Relaxed surfaces of GeNi9 (P4/m)

Miller indices refer to the conventional cell with roughly a = 5.5 Å, c = 3.5 Å. A slab's termination, or an adsorbate's site, needn't be the most stable one. Unless it was free, the lattice is the bulk crystal's, which may come from another functional.

A (121) slab (6 Ge and 54 Ni atoms, net moment 33.5 μB), relaxed in r2SCAN:
60
Lattice="6.5486 0 0 -2.763 8.108 0 0 0 24.1277" pbc="T T F"
Ge 3.796 4.354 6.892
Ni 0.962 1.12 7.029
Ni 3.325 1.919 7.043
Ni -0.878 2.73 7.038
Ni 1.441 3.532 7.05
Ni -0.406 5.172 7.036
Ni 1.925 5.964 7.031
Ni -2.289 6.806 7.044
Ni 5.178 0.304 7.05
Ni 0.072 7.613 7.052
Ni 0.042 0.041 9.021
Ni 2.37 0.871 9.029
Ni 4.709 1.652 9.032
Ni 0.508 2.472 9.03
Ni 2.856 3.297 9.024
Ni -1.357 4.073 9.037
Ni 0.987 4.894 9.036
Ni 3.319 5.696 9.049
Ge -0.869 6.514 9.038
Ni 1.493 7.331 9.026
Ni -0.403 1.398 11.029
Ni 1.924 2.212 11.05
Ni 4.25 3.037 11.034
Ni 2.401 4.64 11.048
Ni -1.807 5.459 11.048
Ge 3.788 0.585 11.051
Ni 0.064 3.824 11.06
Ni 0.557 6.241 11.062
Ni 2.883 7.074 11.067
Ni -1.337 7.882 11.064
Ni 5.215 0.311 13.094
Ni 0.992 1.136 13.078
Ni 3.318 1.95 13.098
Ge -0.873 2.763 13.076
Ni 1.49 3.574 13.064
Ni 3.818 4.382 13.06
Ni -0.404 5.216 13.066
Ni 1.959 5.997 13.079
Ni -2.248 6.816 13.079
Ni 0.088 7.633 13.068
Ni 0.059 0.051 15.103
Ni 2.407 0.876 15.097
Ni 4.755 1.696 15.095
Ni 0.545 2.477 15.098
Ni 2.874 3.307 15.107
Ni -1.34 4.126 15.102
Ge 1.022 4.942 15.09
Ni 3.382 5.761 15.079
Ni -0.835 6.562 15.092
Ni 1.509 7.383 15.091
Ni 3.793 0.619 17.09
Ni -0.41 1.429 17.084
Ni 1.953 2.228 17.099
Ni 4.286 3.044 17.077
Ni 0.081 3.844 17.076
Ni 2.442 4.65 17.084
Ni -1.772 5.493 17.097
Ni 0.558 6.284 17.092
Ni -1.288 7.924 17.078
Ge 2.906 7.102 17.236

A (100) slab (4 Ge and 36 Ni atoms, net moment 21.9 μB), relaxed in r2SCAN:
40
Lattice="6.5486 0 0 2.763 5.9372 0 0 0 25.0234" pbc="T T F"
Ge 9.281 5.918 7.139
Ni 7.002 2.349 7.653
Ni 5.084 5.357 7.653
Ni 7.435 4.741 8.124
Ni 2.79 1.779 8.208
Ni 5.091 1.2 8.637
Ni 3.236 4.109 8.637
Ni 5.57 3.552 9.126
Ni 0.966 0.616 9.226
Ni 7.942 2.997 9.758
Ni 6.068 5.936 9.758
Ni 3.743 2.387 10.32
Ni 8.399 5.355 10.3
Ni 6.077 1.802 10.816
Ni 4.198 4.749 10.816
Ni 1.871 1.193 11.411
Ni 6.516 4.154 11.388
Ni 4.201 0.582 11.958
Ni 2.3 3.564 11.958
Ge 0.004 0.002 12.499
Ge 4.652 2.966 12.524
Ni 7.003 2.387 13.066
Ni 5.119 5.342 13.066
Ni 2.785 1.776 13.612
Ni 7.452 4.751 13.636
Ni 5.127 1.166 14.207
Ni 3.221 4.157 14.207
Ni 0.912 0.582 14.703
Ni 5.568 3.551 14.724
Ni 7.899 2.97 15.266
Ni 6.026 5.909 15.266
Ni 3.69 2.353 15.797
Ni 8.397 5.354 15.897
Ni 6.114 1.768 16.387
Ni 4.183 4.797 16.387
Ni 1.866 1.19 16.816
Ni 6.533 4.165 16.899
Ni 4.202 0.62 17.371
Ni 2.335 3.549 17.371
Ge 4.687 2.988 17.885

A (111) slab (8 Ge and 72 Ni atoms, net moment 44.7 μB), relaxed in r2SCAN:
80
Lattice="6.5486 0 0 2.763 12.5382 0 0 0 24.4387" pbc="T T F"
Ni 4.031 11.506 7.16
Ni 6.433 0.962 7.387
Ni 4.511 7.265 7.422
Ni 5.032 3.017 7.642
Ni 3.163 9.309 7.612
Ni 8.306 11.309 7.825
Ni 3.685 5.062 7.851
Ni 4.164 0.775 8.067
Ni 2.262 7.069 8.098
Ge 2.703 2.801 8.17
Ge 7.369 9.076 8.192
Ni 1.351 4.856 8.544
Ni 5.991 11.116 8.531
Ni 1.853 0.623 8.78
Ni 6.483 6.864 8.788
Ni 6.984 2.63 9.026
Ni 5.106 8.886 9.037
Ni 5.598 4.659 9.298
Ni 3.675 10.901 9.372
Ni 6.039 0.384 9.613
Ni 4.151 6.649 9.63
Ni 4.624 2.408 9.863
Ni 2.729 8.665 9.895
Ni 3.228 4.429 10.125
Ni 7.868 10.693 10.14
Ni 3.69 0.176 10.393
Ni 1.794 6.436 10.41
Ni 2.298 2.192 10.64
Ni 6.952 8.452 10.656
Ge 7.411 4.214 10.911
Ge 5.521 10.481 10.912
Ni 5.992 6.254 11.164
Ni 4.101 12.529 11.157
Ni 6.482 1.99 11.426
Ni 4.594 8.256 11.439
Ni 5.054 3.993 11.679
Ni 3.157 10.255 11.701
Ni 3.668 6.038 11.975
Ni 8.326 12.31 11.961
Ni 4.142 1.786 12.212
Ni 2.254 8.054 12.227
Ni 2.728 3.802 12.464
Ni 7.382 10.068 12.478
Ni 6.002 12.123 12.737
Ni 1.342 5.847 12.759
Ni 1.802 1.584 12.999
Ni 6.462 7.85 13.013
Ni 6.953 3.586 13.275
Ni 5.058 9.849 13.282
Ge 5.533 5.626 13.528
Ge 3.638 11.898 13.526
Ni 5.993 1.388 13.782
Ni 4.099 7.648 13.799
Ni 4.603 3.404 14.029
Ni 2.706 9.664 14.046
Ni 3.168 5.411 14.314
Ni 7.84 11.686 14.299
Ni 3.668 1.175 14.543
Ni 1.772 7.432 14.576
Ni 2.245 3.191 14.809
Ni 6.906 9.456 14.826
Ni 7.346 5.181 15.141
Ni 5.484 11.477 15.066
Ni 1.29 0.954 15.402
Ni 5.961 7.21 15.413
Ni 6.461 2.976 15.65
Ni 4.543 9.217 15.659
Ni 5.045 4.984 15.894
Ni 3.168 11.262 15.908
Ge 5.576 0.764 16.247
Ni 4.134 2.771 16.34
Ge 3.693 7.039 16.269
Ni 2.232 9.065 16.372
Ni 2.712 4.778 16.588
Ni 7.401 11.069 16.614
Ni 3.233 0.531 16.826
Ni 7.913 6.823 16.796
Ni 1.885 2.575 17.017
Ni 6.512 8.878 17.051
Ni 5.128 10.872 17.278

A (001) slab (3 Ge and 27 Ni atoms, net moment 16.2 μB), relaxed in r2SCAN with the first 10 atoms held:
30
Lattice="5.5217 0 0 0 5.5217 0 0 0 22.7818" pbc="T T F"
Ge 0 0 10.511
Ni 3.323 1.109 10.511
Ni 1.109 2.199 10.511
Ni 4.413 3.323 10.511
Ni 2.199 4.413 10.511
Ni 1.677 0.569 12.271
Ni 4.953 1.677 12.271
Ni 2.761 2.761 12.271
Ni 0.569 3.845 12.271
Ni 3.845 4.953 12.271
Ge 0 0 6.87
Ni 3.348 1.109 7.055
Ni 1.109 2.174 7.055
Ni 4.413 3.348 7.055
Ni 2.174 4.413 7.055
Ni 1.671 0.562 8.745
Ni 4.959 1.671 8.745
Ni 2.761 2.761 8.743
Ni 0.562 3.85 8.745
Ni 3.85 4.959 8.745
Ge 0 0 14.018
Ni 3.313 1.108 14.05
Ni 1.108 2.209 14.05
Ni 4.414 3.313 14.05
Ni 2.209 4.414 14.05
Ni 1.656 0.566 15.727
Ni 4.955 1.656 15.727
Ni 2.761 2.761 15.715
Ni 0.566 3.866 15.727
Ni 3.866 4.955 15.727
